Relaxed crystal structures

ThRuAl (P-62m), relaxed in r2SCAN:
{"group": "P-62m", "cell": {"a": 7.054, "c": 4.211}, "sites": [["Th", "3g", 0.5802, 0, 0.5], ["Al", "3f", 0.2267, 0, 0], ["Ru", "2c", "1/3", "2/3", 0], ["Ru", "1b", 0, 0, 0.5]]}

Sr2Ru2Al (Cmce), relaxed in r2SCAN:
{"group": "Cmce", "cell": {"a": 5.097, "b": 11.359, "c": 8.105}, "sites": [["Sr", "8f", 0, 0.3423, 0.0936], ["Ru", "8e", 0.25, 0.0839, 0.25], ["Al", "4a", 0, 0, 0]]}

La2Ru2Al3 (I213), relaxed in r2SCAN:
{"group": "I2_13", "cell": {"a": 8.474}, "sites": [["La", "8a", 0.4587, 0.4587, 0.4587], ["Ru", "8a", 0.2807, 0.2807, 0.2807], ["Al", "12b", 0.2221, 0, 0.25]]}

La4Ru3Al5 (Amm2), relaxed in r2SCAN:
{"group": "Amm2", "cell": {"a": 8.999, "b": 5.71, "c": 9.526}, "sites": [["La", "4c", 0.1955, 0, 0.333], ["La", "4c", 0.2907, 0, 0.6879], ["Ru", "4c", 0.2556, 0, 0.0144], ["Ru", "2a", 0, 0, 0.8139], ["Al", "4d", 0, 0.2266, 0.0711], ["Al", "2b", 0.5, 0, 0.1719], ["Al", "4e", 0.5, 0.2403, 0.9366]]}

YRuAl (Cmcm), relaxed in r2SCAN:
{"group": "Cmcm", "cell": {"a": 5.382, "b": 9.152, "c": 8.929}, "sites": [["Y", "8f", 0, 0.3273, 0.0587], ["Ru", "4a", 0, 0, 0], ["Ru", "4c", 0, 0.8216, 0.25], ["Al", "8g", 0.2444, 0.0777, 0.25]]}

Ac2Ru2Al (Cmce), relaxed in r2SCAN:
{"group": "Cmce", "cell": {"a": 6.215, "b": 10.595, "c": 7.204}, "sites": [["Ac", "8f", 0, 0.1595, 0.4154], ["Ru", "8e", 0.25, 0.41, 0.25], ["Al", "4a", 0, 0, 0]]}

La2Ru2Al (P21/c), relaxed in r2SCAN:
{"group": "P2_1/c", "cell": {"a": 6.14, "b": 7.046, "c": 5.921, "beta": 119.36}, "sites": [["La", "4e", 0.3122, 0.0713, 0.6482], ["Ru", "4e", 0.2005, 0.7242, 0.8891], ["Al", "2a", 0, 0, 0]]}

La2Ru2Al (P4/mbm), relaxed in r2SCAN:
{"group": "P4/mbm", "cell": {"a": 6.952, "c": 4.497}, "sites": [["La", "4h", 0.3175, 0.8175, 0.5], ["Ru", "4g", 0.1366, 0.6366, 0], ["Al", "2a", 0, 0, 0]]}
